Relaxed structures: Fm-3m ThO2(111) on P-31m InSiTe3(0001)

3 cells of ThO2(111) on 1 of InSiTe3(0001), with [11-2] along [11-20]; the film is strained by +3.4% and +3.4% in the plane and −3.9% along its normal. The learned potential PET-MAD placed the film on the substrate, for up to three pairs of terminations. DFT then relaxed up to 6 Å on each side of the interface, with the rest of the substrate held and the rest of the film rigid, and the same atoms of each slab alone.

The interface (8 In, 36 O, 8 Si, 24 Te and 18 Th atoms), relaxed in r2SCAN+rVV10:
94
Lattice="7.0799 0 0 -3.54 6.1314 0 0 0 60.48" pbc="T T F"
Te 1.199 2.07 7.779
Te 4.736 4.049 7.776
Te 1.137 6.126 7.778
Si 3.537 6.126 8.517
In 3.541 2.046 9.667
In 0.002 4.087 9.667
Si 0 0 10.816
Te 2.398 0 11.557
Te -1.199 2.077 11.557
Te 2.341 4.055 11.557
Te 4.682 0 14.967
Te 1.199 2.077 14.967
Te -2.341 4.055 14.967
Si 0 0 15.709
In 3.54 2.044 16.865
In 0 4.088 16.865
Si 0 0 18.02
Te 2.398 0 18.763
Te -1.199 2.077 18.763
Te 2.341 4.055 18.763
Te 4.682 0 22.173
Te 1.199 2.077 22.173
Te -2.341 4.055 22.173
Si 0 0 22.915
In 3.54 2.044 24.071
In 0 4.088 24.071
Si 0 0 25.227
Te 2.398 0 25.969
Te -1.199 2.077 25.969
Te 2.341 4.055 25.969
Te 4.673 0.029 29.33
Te 1.19 2.105 29.332
Te -2.352 4.087 29.336
Si -0.011 0.032 30.089
In 3.53 2.076 31.213
In -0.006 4.122 31.213
Si -0.006 0.036 32.402
Te 2.403 0.036 33.09
Te -1.213 2.122 33.086
Te 2.329 4.084 33.09
O -0.019 0.081 35.963
O 3.521 2.125 36.012
O -0.02 4.169 36.012
Th 2.341 0.082 36.683
Th -1.2 2.127 36.683
Th 2.34 4.169 36.683
O 4.711 0.082 37.46
O 1.155 2.117 37.459
O -2.385 4.179 37.46
O 2.345 0.083 38.986
O -1.202 2.13 38.986
O 2.338 4.166 38.986
Th 4.7 0.083 39.772
Th 1.16 2.127 39.772
Th -2.38 4.17 39.772
O -0.02 0.083 40.521
O 3.52 2.126 40.524
O -0.02 4.17 40.524
O 4.7 0.082 42.151
O 1.16 2.126 42.151
O -2.38 4.17 42.151
Th -0.019 0.083 42.891
Th 3.521 2.127 42.891
Th -0.019 4.17 42.891
O 2.341 0.083 43.633
O -1.199 2.127 43.633
O 2.341 4.17 43.633
O -0.02 0.082 45.252
O 3.52 2.126 45.252
O -0.02 4.17 45.252
Th 2.341 0.083 45.991
Th -1.199 2.127 45.991
Th 2.341 4.17 45.991
O 4.701 0.083 46.733
O 1.161 2.127 46.733
O -2.379 4.17 46.733
O 2.34 0.082 48.352
O -1.2 2.126 48.352
O 2.34 4.17 48.352
Th 4.699 0.083 49.109
Th 1.159 2.126 49.109
Th -2.381 4.17 49.109
O -0.019 0.08 49.879
O 3.521 2.124 49.879
O -0.019 4.168 49.879
O 4.699 0.082 51.383
O 1.158 2.126 51.383
O -2.381 4.17 51.383
Th -0.023 0.079 52.173
Th 3.517 2.122 52.173
Th -0.023 4.166 52.173
O 2.337 0.083 52.805
O -1.203 2.127 52.805
O 2.337 4.171 52.805

The strained slab of Fm-3m ThO2(111) alone (36 O and 18 Th atoms), relaxed in r2SCAN+rVV10:
54
Lattice="7.0799 0 0 -3.54 6.1314 0 0 0 30.24" pbc="T T F"
O -0.022 0.088 6.692
O 3.517 2.132 6.692
O -0.022 4.177 6.692
Th 2.339 0.088 7.365
Th -1.201 2.132 7.365
Th 2.339 4.176 7.365
O 4.698 0.089 8.147
O 1.158 2.132 8.147
O -2.382 4.176 8.147
O 2.338 0.088 9.662
O -1.201 2.132 9.663
O 2.339 4.176 9.662
Th 4.698 0.088 10.451
Th 1.159 2.132 10.451
Th -2.381 4.176 10.451
O -0.021 0.088 11.206
O 3.518 2.132 11.206
O -0.021 4.176 11.206
O 4.698 0.088 12.833
O 1.158 2.131 12.833
O -2.381 4.175 12.833
Th -0.021 0.088 13.572
Th 3.519 2.132 13.572
Th -0.021 4.176 13.572
O 2.339 0.088 14.314
O -1.201 2.132 14.314
O 2.339 4.176 14.314
O -0.022 0.088 15.933
O 3.518 2.131 15.933
O -0.022 4.175 15.933
Th 2.339 0.088 16.672
Th -1.201 2.132 16.672
Th 2.339 4.176 16.672
O 4.699 0.088 17.415
O 1.159 2.132 17.415
O -2.381 4.176 17.415
O 2.338 0.088 19.033
O -1.202 2.131 19.033
O 2.338 4.175 19.033
Th 4.697 0.088 19.79
Th 1.157 2.132 19.79
Th -2.382 4.176 19.79
O -0.021 0.086 20.56
O 3.519 2.13 20.56
O -0.021 4.174 20.56
O 4.697 0.088 22.064
O 1.157 2.131 22.064
O -2.383 4.175 22.064
Th -0.025 0.084 22.854
Th 3.515 2.128 22.854
Th -0.025 4.172 22.854
O 2.335 0.089 23.486
O -1.205 2.133 23.486
O 2.335 4.177 23.486
